Relaxed surfaces of MnLi14N5 (Cmcm)

Miller indices refer to the conventional cell with roughly a = 6.3 Å, b = 18.2 Å, c = 7.7 Å. A slab's termination, or an adsorbate's site, needn't be the most stable one. Unless it was free, the lattice is the bulk crystal's, which may come from another functional.

A (011) slab (168 Li, 12 Mn and 60 N atoms, net moment 0.3 μB), relaxed in r2SCAN with the first 108 atoms held:
240
Lattice="12.604 0 0 0 19.7644 0 0 0 26.3684" pbc="T T F"
N 3.151 15.079 11.049
N 9.453 15.079 11.049
N 0 5.176 11.099
Li 2.123 5.182 11.093
Li 4.179 5.182 11.093
N 6.302 5.176 11.099
Li 8.425 5.182 11.093
Li 10.481 5.182 11.093
Li 1.028 15.079 11.057
Li 5.274 15.079 11.057
Li 7.33 15.079 11.057
Li 11.576 15.079 11.057
Li 0 1.131 11.449
Li 6.302 1.131 11.449
Li 3.151 10.949 11.422
Li 9.453 10.949 11.422
Li 1.081 6.873 11.788
N 3.151 6.873 11.788
Li 5.221 6.873 11.788
Li 7.383 6.873 11.788
N 9.453 6.873 11.788
Li 11.523 6.873 11.788
N 0 16.755 11.788
Li 2.07 16.755 11.788
Li 4.232 16.755 11.788
N 6.302 16.755 11.788
Li 8.372 16.755 11.788
Li 10.534 16.755 11.788
Li 0 12.615 12.128
Li 6.302 12.615 12.128
Li 3.151 2.797 12.155
Li 9.453 2.797 12.155
N 0 8.57 12.478
Li 2.123 8.565 12.484
Li 4.179 8.565 12.484
N 6.302 8.57 12.478
Li 8.425 8.565 12.484
Li 10.481 8.565 12.484
Li 1.028 18.432 12.52
N 3.151 18.431 12.528
Li 5.274 18.432 12.52
Li 7.33 18.432 12.52
N 9.453 18.431 12.528
Li 11.576 18.432 12.52
Mn 0 4.471 12.864
Mn 6.302 4.471 12.864
Li 3.151 14.405 12.887
Li 9.453 14.405 12.887
N 0 0.342 13.201
N 6.302 0.342 13.201
N 3.151 10.219 13.214
N 9.453 10.219 13.214
Li 1.058 10.264 13.164
Li 5.244 10.264 13.164
Li 7.36 10.264 13.164
Li 11.546 10.264 13.164
Li 2.093 0.338 13.268
Li 4.209 0.338 13.268
Li 8.395 0.338 13.268
Li 10.511 0.338 13.268
Li 3.151 6.067 13.541
Li 9.453 6.067 13.541
Li 0 16.057 13.587
Li 6.302 16.057 13.587
Li 1.058 2.022 13.859
N 3.151 2.017 13.926
Li 5.244 2.022 13.859
Li 7.36 2.022 13.859
N 9.453 2.017 13.926
Li 11.546 2.022 13.859
N 0 11.905 13.913
N 6.302 11.905 13.913
Li 2.093 11.86 13.963
Li 4.209 11.86 13.963
Li 8.395 11.86 13.963
Li 10.511 11.86 13.963
Li 0 7.718 14.241
Li 6.302 7.718 14.241
Mn 3.151 17.653 14.263
Mn 9.453 17.653 14.263
N 0 3.692 14.599
Li 2.123 3.692 14.607
Li 4.179 3.692 14.607
N 6.302 3.692 14.599
Li 8.425 3.692 14.607
Li 10.481 3.692 14.607
Li 1.028 13.559 14.643
N 3.151 13.554 14.649
Li 5.274 13.559 14.643
Li 7.33 13.559 14.643
N 9.453 13.554 14.649
Li 11.576 13.559 14.643
Li 3.151 9.509 14.999
Li 9.453 9.509 14.999
Li 0 19.327 14.972
Li 6.302 19.327 14.972
Li 1.081 5.369 15.339
N 3.151 5.369 15.339
Li 5.221 5.369 15.339
Li 7.383 5.369 15.339
N 9.453 5.369 15.339
Li 11.523 5.369 15.339
N 0 15.251 15.339
Li 2.07 15.251 15.339
Li 4.232 15.251 15.339
N 6.302 15.251 15.339
Li 8.372 15.251 15.339
Li 10.534 15.251 15.339
Li 2.226 16.936 7.348
Li 8.048 0.035 7.457
Li 5.669 17.165 7.541
Li 11.941 17.007 7.742
Mn 1.913 19.482 7.697
Li 3.21 6.208 7.809
Li 7.773 8.744 7.93
Li 9.261 10.979 7.888
Li 1.387 8.42 7.957
Li 11.38 8.813 7.955
Li 1.822 11.205 8.091
Li 11.098 1.714 8.228
Li 4.919 8.593 8.153
N 0.721 18.27 8.201
Li 10.558 18.94 8.229
N 3.154 7.976 8.285
N 6.568 18.66 8.334
Li 5.744 0.721 8.384
N 9.599 9.044 8.423
N 3.907 16.749 8.534
Li 8.283 17.744 8.505
Li 4.423 18.663 8.483
Li 6.49 14.369 8.747
N 9.433 0.556 8.752
Li 0.364 14.219 8.758
N 0.361 9.838 8.907
N 6.367 9.835 8.933
Li 4.661 10.857 8.945
N 3.005 0.199 8.983
Li 8.485 2.34 9.046
N 10.364 17.224 9.085
Li 0.117 0.149 9.226
Li 1.804 1.888 9.287
Li 10.798 10.411 9.33
Mn 3.33 15.326 9.279
Li 2.52 9.63 9.396
Mn 9.68 15.67 9.399
Li 2.325 17.849 9.424
Li 7.527 0.305 9.533
Li 0.072 6.146 9.502
Li 6.372 6.123 9.494
Li 4.092 1.938 9.571
Li 8.406 9.958 9.576
N 3.001 11.609 9.639
Li 7.065 11.739 9.589
N 6.278 1.945 9.738
N 9.295 11.727 9.712
N 12.412 1.927 9.758
Li 9.612 7.696 9.865
Li 0.669 11.568 9.933
Li 3.264 7.433 10.04
Li 10.828 12.924 9.988
Li 12.291 17.372 9.961
Li 6.173 17.551 9.975
Li 4.502 12.916 10.114
Li 10.305 1.624 10.179
Li 11.399 3.524 10.169
Li 5.256 3.553 10.205
Li 2.119 13.188 10.346
Li 8.457 13.306 10.335
Li 1.009 3.475 10.402
N 3.091 3.559 10.397
N 0.113 13.457 10.439
N 6.364 13.51 10.391
Li 9.653 18.857 10.441
N 9.431 3.563 10.478
Li 7.399 3.349 10.562
Mn 0.06 9.025 10.571
Mn 6.187 9.083 10.606
Li 3.246 19.577 10.902
Li 3.177 1.284 15.705
Li 9.476 1.309 15.71
Li 6.288 11.238 15.787
Li 0.016 11.316 15.839
Li 4.054 7.009 15.925
N 3.227 16.814 15.872
N 12.59 6.92 16.023
Li 8.519 7.015 15.952
N 9.513 16.819 15.965
Li 5.3 16.966 16.003
Li 11.66 16.982 15.977
N 6.307 6.98 16.083
Li 10.636 7.253 16.106
Li 1.912 7.306 16.163
Li 7.536 17.209 16.193
Li 1.321 17.213 16.297
Li 0.057 2.981 16.352
Li 6.358 3.098 16.408
Mn 3.137 13.01 16.431
Mn 9.433 13.047 16.528
N 3.296 8.602 16.724
Li 5.277 8.627 16.697
N 9.317 8.617 16.714
Li 7.359 8.583 16.817
Li 12.491 8.709 16.801
Li 3.767 18.481 16.823
Li 10.151 18.554 16.751
N 6.199 18.55 16.854
N 12.503 18.577 16.861
Li 6.38 14.526 17.025
Li 3.175 4.689 17.078
Li 9.358 4.699 17.08
Li 0.007 14.586 17.058
Li 1.976 9.981 17.317
Li 10.568 10.101 17.306
Li 8.364 10.275 17.29
Li 7.855 19.512 17.301
Li 1.519 19.58 17.318
N 3.273 0.529 17.408
N 9.577 0.544 17.41
Li 4.2 10.192 17.403
Li 5.147 0.318 17.466
Li 11.448 0.334 17.55
N 6.292 10.355 17.582
N 3.142 11.749 17.62
Li 9.546 15.858 17.604
N 12.593 10.501 17.689
N 9.471 11.734 17.729
Mn 6.235 6.202 17.801
Li 12.585 6.219 17.782
Li 5.07 11.95 18.118
Li 1.306 11.891 18.201
Li 11.262 11.913 18.339
Li 3.407 7.714 18.38
Li 9.483 7.872 18.42
Li 7.672 11.938 18.401
Li 2.971 1.897 18.542
Li 9.192 1.9 18.536
Li 6.027 17.727 18.477
Li 12.34 17.692 18.469
Li 6.289 9.266 19.099
Li 12.509 9.492 19.243

A (011) slab (168 Li, 12 Mn and 60 N atoms, net moment 2 μB), relaxed in r2SCAN with the first 108 atoms held:
240
Lattice="12.604 0 0 0 19.7644 0 0 0 26.3684" pbc="T T F"
N 3.151 15.079 11.049
N 9.453 15.079 11.049
N 0 5.176 11.099
Li 2.123 5.182 11.093
Li 4.179 5.182 11.093
N 6.302 5.176 11.099
Li 8.425 5.182 11.093
Li 10.481 5.182 11.093
Li 1.028 15.079 11.057
Li 5.274 15.079 11.057
Li 7.33 15.079 11.057
Li 11.576 15.079 11.057
Li 0 1.131 11.449
Li 6.302 1.131 11.449
Li 3.151 10.949 11.422
Li 9.453 10.949 11.422
Li 1.081 6.873 11.788
N 3.151 6.873 11.788
Li 5.221 6.873 11.788
Li 7.383 6.873 11.788
N 9.453 6.873 11.788
Li 11.523 6.873 11.788
N 0 16.755 11.788
Li 2.07 16.755 11.788
Li 4.232 16.755 11.788
N 6.302 16.755 11.788
Li 8.372 16.755 11.788
Li 10.534 16.755 11.788
Li 0 12.615 12.128
Li 6.302 12.615 12.128
Li 3.151 2.797 12.155
Li 9.453 2.797 12.155
N 0 8.57 12.478
Li 2.123 8.565 12.484
Li 4.179 8.565 12.484
N 6.302 8.57 12.478
Li 8.425 8.565 12.484
Li 10.481 8.565 12.484
Li 1.028 18.432 12.52
N 3.151 18.431 12.528
Li 5.274 18.432 12.52
Li 7.33 18.432 12.52
N 9.453 18.431 12.528
Li 11.576 18.432 12.52
Mn 0 4.471 12.864
Mn 6.302 4.471 12.864
Li 3.151 14.405 12.887
Li 9.453 14.405 12.887
N 0 0.342 13.201
N 6.302 0.342 13.201
N 3.151 10.219 13.214
N 9.453 10.219 13.214
Li 1.058 10.264 13.164
Li 5.244 10.264 13.164
Li 7.36 10.264 13.164
Li 11.546 10.264 13.164
Li 2.093 0.338 13.268
Li 4.209 0.338 13.268
Li 8.395 0.338 13.268
Li 10.511 0.338 13.268
Li 3.151 6.067 13.541
Li 9.453 6.067 13.541
Li 0 16.057 13.587
Li 6.302 16.057 13.587
Li 1.058 2.022 13.859
N 3.151 2.017 13.926
Li 5.244 2.022 13.859
Li 7.36 2.022 13.859
N 9.453 2.017 13.926
Li 11.546 2.022 13.859
N 0 11.905 13.913
N 6.302 11.905 13.913
Li 2.093 11.86 13.963
Li 4.209 11.86 13.963
Li 8.395 11.86 13.963
Li 10.511 11.86 13.963
Li 0 7.718 14.241
Li 6.302 7.718 14.241
Mn 3.151 17.653 14.263
Mn 9.453 17.653 14.263
N 0 3.692 14.599
Li 2.123 3.692 14.607
Li 4.179 3.692 14.607
N 6.302 3.692 14.599
Li 8.425 3.692 14.607
Li 10.481 3.692 14.607
Li 1.028 13.559 14.643
N 3.151 13.554 14.649
Li 5.274 13.559 14.643
Li 7.33 13.559 14.643
N 9.453 13.554 14.649
Li 11.576 13.559 14.643
Li 3.151 9.509 14.999
Li 9.453 9.509 14.999
Li 0 19.327 14.972
Li 6.302 19.327 14.972
Li 1.081 5.369 15.339
N 3.151 5.369 15.339
Li 5.221 5.369 15.339
Li 7.383 5.369 15.339
N 9.453 5.369 15.339
Li 11.523 5.369 15.339
N 0 15.251 15.339
Li 2.07 15.251 15.339
Li 4.232 15.251 15.339
N 6.302 15.251 15.339
Li 8.372 15.251 15.339
Li 10.534 15.251 15.339
Li 2.216 16.935 7.353
Li 8.042 0.034 7.456
Li 5.662 17.161 7.545
Li 11.94 17.007 7.744
Mn 1.911 19.49 7.7
Li 3.215 6.209 7.809
Li 7.774 8.745 7.93
Li 9.262 10.981 7.887
Li 1.39 8.422 7.957
Li 11.383 8.817 7.954
Li 1.823 11.206 8.091
Li 11.095 1.714 8.227
Li 4.921 8.596 8.153
N 0.722 18.272 8.2
Li 10.55 18.938 8.225
N 3.157 7.976 8.286
N 6.564 18.658 8.335
Li 5.742 0.72 8.386
N 9.601 9.045 8.425
N 3.895 16.755 8.532
Li 8.279 17.742 8.504
Li 4.424 18.663 8.489
N 9.429 0.555 8.748
Li 6.513 14.365 8.744
Li 0.369 14.215 8.756
N 0.362 9.838 8.906
N 6.369 9.836 8.932
Li 4.662 10.859 8.94
N 3.006 0.201 8.983
Li 8.483 2.342 9.04
N 10.366 17.224 9.085
Li 0.105 0.143 9.229
Li 1.804 1.894 9.293
Li 10.8 10.411 9.331
Mn 3.326 15.328 9.279
Li 2.523 9.631 9.396
Mn 9.677 15.671 9.399
Li 2.324 17.854 9.429
Li 7.528 0.306 9.533
Li 0.074 6.138 9.499
Li 6.368 6.118 9.492
Li 4.092 1.945 9.565
Li 8.406 9.959 9.577
N 3.003 11.61 9.636
Li 7.066 11.739 9.585
N 6.276 1.944 9.737
N 9.296 11.727 9.709
N 12.412 1.923 9.752
Li 9.612 7.696 9.868
Li 0.67 11.57 9.931
Li 3.264 7.433 10.041
Li 10.83 12.924 9.984
Li 12.29 17.371 9.963
Li 6.176 17.552 9.978
Li 4.505 12.916 10.112
Li 10.299 1.624 10.176
Li 11.401 3.524 10.172
Li 5.256 3.552 10.209
Li 8.459 13.304 10.339
Li 1.007 3.475 10.415
N 3.095 3.556 10.394
Li 2.122 13.187 10.352
N 0.113 13.458 10.436
N 6.366 13.511 10.388
Li 9.653 18.857 10.442
N 9.427 3.56 10.474
Li 7.401 3.348 10.558
Mn 0.061 9.023 10.572
Mn 6.186 9.084 10.606
Li 3.247 19.585 10.904
Li 3.176 1.296 15.708
Li 9.477 1.311 15.711
Li 6.279 11.264 15.813
Li 8.544 7.019 15.921
Li 0.045 11.329 15.866
N 3.228 16.829 15.875
N 0.005 6.919 16.03
Li 4.081 7.003 15.955
N 9.51 16.82 15.964
Li 5.299 16.963 16.01
Li 11.66 16.979 15.981
N 6.302 6.976 16.069
Li 1.942 7.291 16.137
Li 10.67 7.281 16.143
Li 7.531 17.203 16.195
Li 1.32 17.205 16.304
Li 0.068 2.998 16.36
Li 6.405 3.098 16.405
Mn 3.143 12.914 16.442
Mn 9.444 13.037 16.526
N 3.294 8.603 16.722
Li 7.346 8.636 16.714
N 9.308 8.606 16.71
Li 5.265 8.596 16.771
Li 12.601 8.717 16.803
Li 3.781 18.489 16.827
Li 10.142 18.551 16.755
N 6.189 18.555 16.855
N 12.503 18.575 16.858
Li 6.357 14.506 17.022
Li 3.103 4.694 17.077
Li 9.342 4.718 17.09
Li 0.018 14.573 17.058
Li 10.591 10.064 17.308
Li 4.218 10.239 17.331
Li 8.385 10.245 17.344
Li 7.85 19.515 17.297
Li 1.52 19.568 17.302
N 3.264 0.539 17.408
N 9.573 0.544 17.409
Li 2.017 10.031 17.351
Li 5.142 0.332 17.477
Li 11.444 0.331 17.547
N 6.31 10.343 17.59
Li 9.545 15.848 17.602
N 12.602 10.483 17.716
N 9.48 11.723 17.724
Li 0.018 6.211 17.773
Mn 6.445 6.257 17.81
N 3.147 11.734 17.759
Li 1.324 11.873 18.306
Li 5.025 11.903 18.284
Li 11.267 11.888 18.345
Li 3.335 7.789 18.408
Li 9.358 7.81 18.406
Li 7.657 11.937 18.357
Li 9.167 1.906 18.521
Li 6.036 17.724 18.478
Li 12.333 17.687 18.467
Li 2.881 1.874 18.558
Li 6.313 9.25 19.101
Li 12.544 9.468 19.263
